Relaxed surfaces of N3Ti4Cd2 (P-3m1)

Miller indices refer to the conventional cell with roughly a = 3.0 Å, c = 14.5 Å. A slab's termination, or an adsorbate's site, needn't be the most stable one. Unless it was free, the lattice is the bulk crystal's, which may come from another functional.

A (0001) slab (2 Cd, 3 N and 4 Ti atoms), relaxed in r2SCAN:
9
Lattice="3.0166 0 0 -1.5083 2.6125 0 0 0 26.6469" pbc="T T F"
Cd 1.508 0.871 7.335
Ti 0 0 9.767
N 0 1.742 10.868
Ti 1.508 0.871 12.083
N 0 0 13.323
Ti 0 1.742 14.564
N 1.508 0.871 15.779
Ti 0 0 16.88
Cd 0 1.742 19.312

A (01-13) slab (10 Cd, 15 N and 20 Ti atoms), relaxed in r2SCAN:
45
Lattice="3.0166 0 0 -1.5083 16.5171 0 0 0 25.1281" pbc="T T F"
Cd 1.507 7.096 7.354
Ti -0.001 9.765 7.545
N 1.507 11.061 7.611
Cd 0 4.276 7.91
Ti -0.001 12.536 8.022
N 1.508 13.993 8.043
N 0 0.394 8.284
Ti 0 15.409 8.35
Ti 1.508 1.725 8.522
Ti 1.508 10.819 9.746
Cd 0 8.235 9.98
N -0.001 12.245 10.017
Ti 1.508 13.713 10.212
Cd 1.508 5.614 10.317
N 0 15.23 10.317
Ti 0 0.264 10.468
N 1.508 1.724 10.583
Ti 0 3.101 10.761
Ti 0 12.125 12.046
N 1.508 13.497 12.315
Cd 1.508 9.587 12.413
Ti 0 15.004 12.436
N 0 0 12.564
Ti 1.508 1.513 12.692
Cd 0 6.93 12.715
N 0 3.02 12.813
Ti 1.509 4.392 13.082
Ti 1.508 13.416 14.367
N 0 14.793 14.545
Ti 1.508 16.254 14.66
N 1.509 1.287 14.811
Cd 0 10.903 14.811
Ti 0.001 2.804 14.917
N 1.509 4.272 15.111
Cd 1.509 8.282 15.149
Ti 0.001 5.698 15.382
Ti 0 14.792 16.606
Ti 1.509 1.108 16.778
N 1.509 16.123 16.844
N 0.001 2.524 17.085
Ti 1.509 3.981 17.106
Cd 1.509 12.241 17.218
N 0.001 5.456 17.517
Ti 1.51 6.752 17.583
Cd 0.001 9.421 17.774

A (01-12) slab (10 Cd, 15 N and 20 Ti atoms), relaxed in r2SCAN:
45
Lattice="3.0166 0 0 0 15.4496 0 0 0 27.0499" pbc="T T F"
Cd 0 8.847 7.156
Ti 1.508 11.328 7.565
N 0 12.589 7.815
Ti 1.508 13.965 8.456
N 0 15.391 8.69
Ti 1.508 1.281 9.201
N 0 2.771 9.35
Cd 0 6.597 9.465
Ti 1.508 4.047 9.773
Cd 1.508 9.377 9.776
Ti 0 11.997 9.885
N 1.508 13.361 10.386
Ti 0 14.784 10.796
N 1.508 0.819 11.123
Ti 0 2.329 11.494
N 1.508 3.756 11.81
Ti 0 5.093 12.182
Cd 1.508 7.644 12.173
Cd 0 10.373 12.312
Ti 1.508 12.945 12.377
N 0 14.262 12.848
Ti 1.508 0.284 13.182
N 0 1.767 13.525
Ti 1.508 3.25 13.868
N 0 4.722 14.202
Ti 1.508 6.039 14.673
Cd 0 8.611 14.738
Cd 1.508 11.34 14.877
Ti 0 13.891 14.867
N 1.508 15.227 15.24
Ti 0 1.205 15.556
N 1.508 2.715 15.927
Ti 0 4.2 16.254
N 1.508 5.622 16.664
Ti 0 6.986 17.165
Cd 1.508 9.607 17.274
Ti 1.508 14.937 17.277
Cd 0 12.387 17.585
N 0 0.763 17.7
Ti 1.508 2.253 17.849
N 0 3.593 18.36
Ti 1.508 5.018 18.594
N 0 6.395 19.235
Ti 1.508 7.656 19.484
Cd 0 10.136 19.894

A (01-11) slab (8 Cd, 12 N and 16 Ti atoms), relaxed in r2SCAN with the first 16 atoms held:
36
Lattice="3.0166 0 0 -1.5083 14.7721 0 0 0 26.7292" pbc="T T F"
Ti 1.508 3.957 11.237
Ti 1.508 13.858 11.227
Cd 0 6.495 11.665
N 1.508 0.462 11.865
Cd 1.508 9.201 12.064
Ti 0 1.838 12.502
Ti 0 11.739 12.493
N 1.508 3.188 13.144
N 1.508 12.97 13.156
Ti 0 4.419 13.808
Ti 0 14.321 13.798
Cd 1.508 6.957 14.237
N 0 0.924 14.436
Cd 0 9.663 14.635
Ti 1.508 2.3 15.074
Ti 1.508 12.201 15.064
Ti 0 11.026 7.562
N 1.508 12.241 7.946
Ti 0 13.486 8.809
N 0 0.095 9.317
Cd 0 8.736 9.466
Ti 1.508 11.278 9.879
Ti 1.508 1.337 10.079
N 0 2.768 10.54
N 0 12.533 10.603
N 0 3.614 15.703
N 0 13.414 15.731
Ti 0 0.05 16.224
Ti 1.508 4.835 16.438
Cd 0 7.34 16.84
N 1.508 1.278 16.988
Cd 1.508 9.965 17.341
Ti 0 2.651 17.503
N 1.508 3.889 18.367
Ti 0 5.104 18.818
Cd 1.508 7.52 19.51

A (10-10) slab (8 Cd, 12 N and 16 Ti atoms), relaxed in r2SCAN with the first 18 atoms held:
36
Lattice="3.0166 0 0 0 14.5393 0 0 0 27.7624" pbc="T T F"
N 1.508 2.457 11.704
Cd 1.508 8.566 11.704
Ti 1.508 13.298 11.704
N 0 0 12.575
Ti 0 3.551 12.575
Ti 0 10.989 12.575
Ti 1.508 1.241 13.446
Cd 1.508 5.973 13.446
N 1.508 12.083 13.446
N 0 2.457 14.317
Cd 0 8.566 14.317
Ti 0 13.298 14.317
N 1.508 0 15.187
Ti 1.508 3.551 15.187
Ti 1.508 10.989 15.187
Ti 0 1.241 16.058
Cd 0 5.973 16.058
N 0 12.083 16.058
Ti 0 11.16 7.592
N 1.508 12.285 8.187
Cd 0 8.572 9.035
Ti 0 13.357 9.255
Ti 1.508 11.001 9.919
N 1.508 0.085 10
Cd 0 6.004 10.676
N 0 12.104 10.855
Ti 0 1.17 10.968
Ti 1.508 13.369 16.794
N 1.508 2.435 16.907
Cd 1.508 8.535 17.086
Ti 0 3.538 17.843
N 0 14.454 17.763
Ti 1.508 1.183 18.507
Cd 1.508 5.967 18.727
N 0 2.254 19.576
Ti 1.508 3.379 20.17
